Relaxed surfaces of Ba5Zr4O12 (I4/mmm)

Miller indices refer to the conventional cell with roughly a = 4.2 Å, c = 38.4 Å. A slab's termination, or an adsorbate's site, needn't be the most stable one. Unless it was free, the lattice is the bulk crystal's, which may come from another functional.

A (001) slab with Ba beyond the crystal's formula (6 Ba, 12 O and 4 Zr atoms), relaxed in PBEsol:
22
Lattice="4.1808 0 0 0 4.1808 0 0 0 34.8335" pbc="T T F"
Ba 0 0 7.912
O 2.09 0 9.808
O 0 2.09 9.808
Zr 2.09 2.09 9.952
O 2.09 2.09 11.986
Ba 0 0 12.055
O 2.09 0 14.065
O 0 2.09 14.065
Zr 2.09 2.09 14.146
Ba 0 0 16.027
O 2.09 2.09 16.212
O 0 0 18.622
Ba 2.09 2.09 18.807
Zr 0 0 20.688
O 2.09 0 20.768
O 0 2.09 20.768
O 0 0 22.848
Ba 2.09 2.09 22.778
Zr 0 0 24.882
O 2.09 0 25.026
O 0 2.09 25.026
Ba 2.09 2.09 26.922

A (001) slab with Ba4Zr2O8 beyond the crystal's formula (9 Ba, 20 O and 6 Zr atoms), relaxed in PBEsol:
35
Lattice="4.1808 0 0 0 4.1808 0 0 0 45.6762" pbc="T T F"
O 0 0 7.913
Ba 2.09 2.09 8.04
Zr 0 0 9.959
O 2.09 0 9.97
O 0 2.09 9.97
Ba 2.09 2.09 11.926
O 0 0 12.107
O 2.09 2.09 14.529
Ba 0 0 14.684
Zr 2.09 2.09 16.591
O 2.09 0 16.653
O 0 2.09 16.653
Ba 0 0 18.721
O 2.09 2.09 18.733
Zr 2.09 2.09 20.787
O 2.09 0 20.853
O 0 2.09 20.853
Ba 0 0 22.838
O 2.09 0 24.823
O 0 2.09 24.823
Zr 2.09 2.09 24.889
O 2.09 2.09 26.943
Ba 0 0 26.956
O 2.09 0 29.023
O 0 2.09 29.023
Zr 2.09 2.09 29.085
Ba 0 0 30.993
O 2.09 2.09 31.147
O 0 0 33.569
Ba 2.09 2.09 33.75
Zr 0 0 35.717
O 2.09 0 35.706
O 0 2.09 35.706
Ba 2.09 2.09 37.636
O 0 0 37.763

A (001) slab with Ba3 beyond the crystal's formula (8 Ba, 12 O and 4 Zr atoms), relaxed in PBEsol:
24
Lattice="4.1808 0 0 0 4.1808 0 0 0 43.0244" pbc="T T F"
Ba 1.917 1.918 8.553
Ba 4.006 4.008 11.973
O 4.006 1.917 13.92
O 1.916 4.008 13.921
Zr 1.916 1.918 14.06
O 1.916 1.918 16.078
Ba 4.006 4.008 16.134
Zr 1.916 1.918 18.242
O 4.006 1.917 18.159
O 1.916 4.008 18.16
Ba 4.006 4.008 20.118
O 1.916 1.917 20.305
O 4.007 4.006 22.719
Ba 1.917 1.915 22.906
Zr 4.007 4.005 24.782
O 4.007 1.915 24.865
O 1.917 4.005 24.865
Ba 1.917 1.915 26.891
O 4.007 4.005 26.946
Zr 4.007 4.005 28.964
O 4.007 1.915 29.104
O 1.917 4.005 29.104
Ba 1.917 1.915 31.051
Ba 4.006 4.005 34.472

A (001) slab (5 Ba, 12 O and 4 Zr atoms), relaxed in PBEsol:
21
Lattice="4.1808 0 0 0 4.1808 0 0 0 32.4146" pbc="T T F"
O 0 0 7.921
Ba 2.09 2.09 8.072
Zr 0 0 9.936
O 2.09 0 9.996
O 0 2.09 9.996
O 0 0 12.104
Ba 2.09 2.09 12.106
Zr 0 0 14.151
O 2.09 0 14.215
O 0 2.09 14.215
Ba 2.09 2.09 16.207
O 2.09 0 18.199
O 0 2.09 18.199
Zr 0 0 18.264
O 0 0 20.311
Ba 2.09 2.09 20.309
O 2.09 0 22.419
O 0 2.09 22.419
Zr 0 0 22.479
Ba 2.09 2.09 24.342
O 0 0 24.493
